Relaxed structures from a DFT study of these cases:
- Zn (P63/mmc)
- pseudomorphic Zn on Ir(100)

They can include metastable forms and reference structures, such as a clean host or a free molecule. Learned potentials proposed many of the starting structures, and made any amorphous part.

Whole layers (Ir9Zn), relaxed in r2SCAN+rVV10 with the first 2 atoms held:
10
Lattice="2.7111 0 0 0 2.7111 0 0 0 37.3" pbc="T T F"
Ir 0 0 2
Ir 1.355 1.355 3.917
Ir 0 0 5.831
Ir 1.355 1.355 7.761
Ir 0 0 9.671
Ir 1.355 1.355 11.584
Ir 0 0 13.516
Ir 1.355 1.355 15.425
Ir 0 0 17.311
Zn 1.355 1.355 19.091

Whole layers (Ir9Zn), relaxed in PBEsol with the first 2 atoms held:
10
Lattice="2.7085 0 0 0 2.7085 0 0 0 37.2649" pbc="T T F"
Ir 0 0 1.998
Ir 1.354 1.354 3.913
Ir 0 0 5.822
Ir 1.354 1.354 7.749
Ir 0 0 9.657
Ir 1.354 1.354 11.568
Ir 0 0 13.496
Ir 1.354 1.354 15.403
Ir 0 0 17.285
Zn 1.354 1.354 19.073

Whole layers (Ir9Zn), relaxed in rev-vdW-DF2 with the first 2 atoms held:
10
Lattice="2.7288 0 0 0 2.7288 0 0 0 37.5443" pbc="T T F"
Ir 0 0 2.013
Ir 1.364 1.364 3.943
Ir 0 0 5.867
Ir 1.364 1.364 7.809
Ir 0 0 9.732
Ir 1.364 1.364 11.657
Ir 0 0 13.6
Ir 1.364 1.364 15.522
Ir 0 0 17.418
Zn 1.364 1.364 19.235

Whole layers (Ir9Zn), relaxed in RPBE with the first 2 atoms held:
10
Lattice="2.7481 0 0 0 2.7481 0 0 0 37.8099" pbc="T T F"
Ir 0 0 2.027
Ir 1.374 1.374 3.97
Ir 0 0 5.907
Ir 1.374 1.374 7.863
Ir 0 0 9.799
Ir 1.374 1.374 11.739
Ir 0 0 13.696
Ir 1.374 1.374 15.631
Ir 0 0 17.538
Zn 1.374 1.374 19.38

Whole layers (Ir9Zn2), relaxed in PBEsol with the first 2 atoms held:
11
Lattice="2.7085 0 0 0 2.7085 0 0 0 37.2649" pbc="T T F"
Ir 0 0 1.998
Ir 1.354 1.354 3.913
Ir 2.708 2.708 5.823
Ir 1.354 1.354 7.75
Ir 2.708 2.708 9.659
Ir 1.353 1.353 11.57
Ir 2.707 2.707 13.495
Ir 1.353 1.353 15.408
Ir 2.707 2.707 17.284
Zn 1.353 1.353 19.119
Zn 2.708 2.708 21.108

Whole layers (Ir9Zn2), relaxed in rev-vdW-DF2 with the first 2 atoms held:
11
Lattice="2.7288 0 0 0 2.7288 0 0 0 37.5443" pbc="T T F"
Ir 0 0 2.013
Ir 1.364 1.364 3.943
Ir 0 0 5.866
Ir 1.365 1.365 7.808
Ir 0.001 0.001 9.731
Ir 1.365 1.365 11.656
Ir 0.001 0.001 13.596
Ir 1.365 1.365 15.523
Ir 0.001 0.001 17.414
Zn 1.365 1.365 19.266
Zn 0.002 0.002 21.371

Whole layers (Ir9Zn2), relaxed in RPBE with the first 2 atoms held:
11
Lattice="2.7481 0 0 0 2.7481 0 0 0 37.8099" pbc="T T F"
Ir 0 0 2.027
Ir 1.374 1.374 3.97
Ir 0 0 5.906
Ir 1.375 1.375 7.861
Ir 0.001 0.001 9.796
Ir 1.375 1.375 11.734
Ir 0.001 0.001 13.688
Ir 1.375 1.375 15.629
Ir 0.002 0.002 17.528
Zn 1.376 1.376 19.41
Zn 0.003 0.003 21.608

Whole layers (Ir9Zn2), relaxed in r2SCAN+rVV10 with the first 2 atoms held:
11
Lattice="2.7111 0 0 0 2.7111 0 0 0 37.3" pbc="T T F"
Ir 0 0 2
Ir 1.355 1.355 3.917
Ir 2.71 2.71 5.829
Ir 1.353 1.353 7.758
Ir 2.708 2.708 9.667
Ir 1.352 1.352 11.58
Ir 2.707 2.707 13.508
Ir 1.351 1.351 15.421
Ir 2.707 2.707 17.301
Zn 1.351 1.351 19.128
Zn 2.707 2.707 21.107

Whole layers (Ir9Zn3), relaxed in PBEsol with the first 2 atoms held:
12
Lattice="2.7085 0 0 0 2.7085 0 0 0 37.2649" pbc="T T F"
Ir 0 0 1.998
Ir 1.354 1.354 3.913
Ir 2.708 2.708 5.823
Ir 1.354 1.354 7.75
Ir 2.708 2.708 9.658
Ir 1.353 1.353 11.57
Ir 2.707 2.707 13.494
Ir 1.353 1.353 15.408
Ir 2.707 2.707 17.281
Zn 1.353 1.353 19.132
Zn 2.708 2.708 21.083
Zn 1.354 1.354 23.044

Whole layers (Ir9Zn3), relaxed in rev-vdW-DF2 with the first 2 atoms held:
12
Lattice="2.7288 0 0 0 2.7288 0 0 0 37.5443" pbc="T T F"
Ir 0 0 2.013
Ir 1.364 1.364 3.943
Ir 2.728 2.728 5.866
Ir 1.363 1.363 7.809
Ir 2.726 2.726 9.731
Ir 1.361 1.361 11.657
Ir 2.725 2.725 13.597
Ir 1.36 1.36 15.525
Ir 2.724 2.724 17.414
Zn 1.359 1.359 19.281
Zn 2.721 2.721 21.307
Zn 1.353 1.353 23.408

Whole layers (Ir9Zn3), relaxed in RPBE with the first 2 atoms held:
12
Lattice="2.7481 0 0 0 2.7481 0 0 0 37.8099" pbc="T T F"
Ir 0 0 2.027
Ir 1.374 1.374 3.97
Ir 0.001 0.001 5.906
Ir 1.375 1.375 7.862
Ir 0.002 0.002 9.797
Ir 1.376 1.376 11.736
Ir 0.003 0.003 13.689
Ir 1.377 1.377 15.631
Ir 0.003 0.003 17.529
Zn 1.376 1.376 19.422
Zn 2.741 2.741 21.545
Zn 1.364 1.364 23.752

Whole layers (Ir9Zn3), relaxed in r2SCAN+rVV10 with the first 2 atoms held:
12
Lattice="2.7111 0 0 0 2.7111 0 0 0 37.3" pbc="T T F"
Ir 0 0 2
Ir 1.355 1.355 3.917
Ir 0 0 5.83
Ir 1.355 1.355 7.761
Ir 0 0 9.67
Ir 1.355 1.355 11.583
Ir 0 0 13.511
Ir 1.356 1.356 15.427
Ir 0 0 17.303
Zn 1.357 1.357 19.148
Zn 0.004 0.004 21.092
Zn 1.361 1.361 23.038

Whole layers (Ir9Zn, net moment 0.8 μB), relaxed in r2SCAN+rVV10 with the first 2 atoms held:
10
Lattice="2.7111 0 0 0 2.7111 0 0 0 37.3" pbc="T T F"
Ir 0 0 2
Ir 1.355 1.355 3.917
Ir 0 0 5.83
Ir 1.355 1.355 7.757
Ir 0 0 9.668
Ir 1.355 1.355 11.589
Ir 0 0 13.517
Ir 1.355 1.355 15.377
Zn 0 0 17.305
Ir 1.355 1.355 19.149

Whole layers (Ir9Zn), relaxed in PBEsol with the first 2 atoms held:
10
Lattice="2.7085 0 0 0 2.7085 0 0 0 37.2649" pbc="T T F"
Ir 0 0 1.998
Ir 1.354 1.354 3.913
Ir 0 0 5.822
Ir 1.354 1.354 7.746
Ir 0 0 9.656
Ir 1.354 1.354 11.576
Ir 0 0 13.499
Ir 1.354 1.354 15.358
Zn 0 0 17.282
Ir 1.354 1.354 19.105

Whole layers (Ir9Zn), relaxed in rev-vdW-DF2 with the first 2 atoms held:
10
Lattice="2.7288 0 0 0 2.7288 0 0 0 37.5443" pbc="T T F"
Ir 0 0 2.013
Ir 1.364 1.364 3.943
Ir 0 0 5.866
Ir 1.364 1.364 7.805
Ir 0 0 9.729
Ir 1.364 1.364 11.662
Ir 0 0 13.6
Ir 1.364 1.364 15.475
Zn 0 0 17.421
Ir 1.364 1.364 19.27

Whole layers (Ir9Zn), relaxed in RPBE with the first 2 atoms held:
10
Lattice="2.7481 0 0 0 2.7481 0 0 0 37.8099" pbc="T T F"
Ir 0 0 2.027
Ir 1.374 1.374 3.97
Ir 0 0 5.906
Ir 1.374 1.374 7.86
Ir 0 0 9.797
Ir 1.374 1.374 11.744
Ir 0 0 13.698
Ir 1.374 1.374 15.581
Zn 0 0 17.571
Ir 1.374 1.374 19.454
